Relaxed structures: F-43m ZnSe(110) on R-3m CsICl2(01-12)

3 cells of ZnSe(110) on 2 of CsICl2(01-12), with [001] along [01-1-1]; the film is strained by +4.2% and −3.6% in the plane and +0.6% along its normal. The learned potential PET-MAD placed the film on the substrate, for up to three pairs of terminations. DFT then relaxed up to 6 Å on each side of the interface, with the rest of the substrate held and the rest of the film rigid, and the same atoms of each slab alone.

The interface (20 Cl, 10 Cs, 10 I, 30 Se and 30 Zn atoms), relaxed in r2SCAN+rVV10:
100
Lattice="5.4435 0 0 0 12.4725 0 0 0 53.76" pbc="T T F"
Cl 1.218 3.114 6.968
Cl 1.218 9.35 6.968
I 4.774 3.12 8.633
I 4.774 9.356 8.633
Cs 2.05 0.006 8.801
Cs 2.05 6.242 8.801
Cl 2.854 3.122 10.384
Cl 2.854 9.359 10.384
Cl 4.806 0.005 11.096
Cl 4.806 6.242 11.096
I 2.892 0 12.797
Cs 0.171 3.118 12.797
I 2.892 6.236 12.797
Cs 0.171 9.354 12.797
Cl 0.978 0 14.485
Cl 0.978 6.236 14.485
Cl 2.935 3.118 15.16
Cl 2.935 9.354 15.16
Cs 3.743 0 16.848
I 1.021 3.118 16.848
Cs 3.743 6.236 16.848
I 1.021 9.354 16.848
Cl 4.551 3.118 18.535
Cl 4.551 9.354 18.535
Cl 1.063 0 19.21
Cl 1.063 6.236 19.21
I 4.593 0 20.898
Cs 1.871 3.118 20.898
I 4.593 6.236 20.898
Cs 1.871 9.354 20.898
Cl 2.651 6.234 22.555
Cl 2.695 12.471 22.641
Cl 4.686 3.028 23.271
Cl 4.688 9.439 23.273
Cs 5.37 6.224 24.851
I 2.815 3.276 24.99
I 2.818 9.175 24.992
Cs 5.262 12.468 25.315
Cl 0.983 3.582 26.767
Cl 0.988 8.851 26.77
Se 3.656 6.206 28.312
Se 3.756 1.99 28.462
Se 3.761 10.42 28.465
Zn 2.496 4.081 28.731
Zn 2.497 8.332 28.731
Zn 2.689 12.44 29.136
Zn 4.934 6.204 30.393
Zn 5.008 2.081 30.531
Se 0.887 4.148 30.544
Se 0.888 8.259 30.545
Zn 5.009 10.326 30.534
Se 0.863 12.44 30.645
Se 3.641 6.203 32.515
Se 3.615 2.063 32.559
Zn 2.279 4.15 32.563
Zn 2.279 8.255 32.563
Se 3.614 10.344 32.56
Zn 2.317 12.44 32.612
Zn 4.998 2.046 34.568
Se 0.885 4.125 34.567
Zn 4.998 6.203 34.568
Se 0.885 8.282 34.567
Zn 4.998 10.361 34.568
Se 0.885 12.44 34.567
Se 3.607 2.046 36.575
Zn 2.276 4.125 36.576
Se 3.607 6.203 36.575
Zn 2.276 8.282 36.576
Se 3.607 10.361 36.575
Zn 2.276 12.44 36.576
Zn 4.998 2.046 38.584
Se 0.885 4.125 38.583
Zn 4.998 6.203 38.584
Se 0.885 8.282 38.583
Zn 4.998 10.361 38.584
Se 0.885 12.44 38.583
Se 3.607 2.046 40.591
Zn 2.276 4.125 40.592
Se 3.607 6.203 40.591
Zn 2.276 8.282 40.592
Se 3.607 10.361 40.591
Zn 2.276 12.44 40.592
Zn 5.008 2.053 42.578
Se 0.9 4.131 42.614
Zn 5.008 6.211 42.578
Se 0.9 8.289 42.614
Zn 5.008 10.368 42.578
Se 0.9 12.446 42.614
Se 3.603 2.057 44.587
Se 3.603 6.214 44.587
Se 3.603 10.372 44.587
Zn 2.264 4.136 44.676
Zn 2.264 8.293 44.676
Zn 2.264 12.451 44.676
Zn 5.409 2.058 46.163
Zn 5.409 6.216 46.163
Zn 5.409 10.373 46.163
Se 1.017 4.137 46.762
Se 1.017 8.294 46.762
Se 1.017 12.452 46.762

The strained slab of F-43m ZnSe(110) alone (30 Se and 30 Zn atoms), relaxed in r2SCAN+rVV10:
60
Lattice="5.4435 0 0 0 12.4725 0 0 0 32" pbc="T T F"
Se 3.744 2.047 6.818
Se 3.744 6.205 6.818
Se 3.744 10.362 6.818
Zn 2.692 4.126 7.416
Zn 2.692 8.284 7.416
Zn 2.692 12.441 7.416
Zn 4.991 2.046 8.903
Zn 4.991 6.204 8.903
Zn 4.991 10.361 8.903
Se 0.886 4.124 8.993
Se 0.886 8.282 8.993
Se 0.886 12.439 8.993
Se 3.628 2.041 10.966
Zn 2.292 4.121 11.001
Se 3.628 6.199 10.966
Zn 2.292 8.278 11.001
Se 3.628 10.356 10.966
Zn 2.292 12.436 11.001
Zn 5.002 2.035 12.988
Se 0.89 4.114 12.988
Zn 5.002 6.192 12.988
Se 0.89 8.271 12.988
Zn 5.002 10.35 12.988
Se 0.89 12.429 12.988
Se 3.612 2.035 14.996
Zn 2.281 4.114 14.996
Se 3.612 6.192 14.996
Zn 2.281 8.271 14.996
Se 3.612 10.35 14.996
Zn 2.281 12.429 14.996
Zn 5.002 2.035 17.004
Se 0.89 4.114 17.004
Zn 5.002 6.192 17.004
Se 0.89 8.271 17.004
Zn 5.002 10.35 17.004
Se 0.89 12.429 17.004
Se 3.612 2.035 19.012
Zn 2.281 4.114 19.012
Se 3.612 6.192 19.012
Zn 2.281 8.271 19.012
Se 3.612 10.35 19.012
Zn 2.281 12.429 19.012
Zn 5.013 2.042 20.998
Se 0.905 4.12 21.035
Zn 5.013 6.2 20.998
Se 0.905 8.278 21.035
Zn 5.013 10.357 20.998
Se 0.905 12.435 21.035
Se 3.607 2.046 23.008
Se 3.607 6.203 23.008
Se 3.607 10.361 23.008
Zn 2.269 4.125 23.097
Zn 2.269 8.282 23.097
Zn 2.269 12.44 23.097
Zn 5.414 2.047 24.584
Zn 5.414 6.205 24.584
Zn 5.414 10.362 24.584
Se 1.022 4.126 25.182
Se 1.022 8.283 25.182
Se 1.022 12.441 25.182
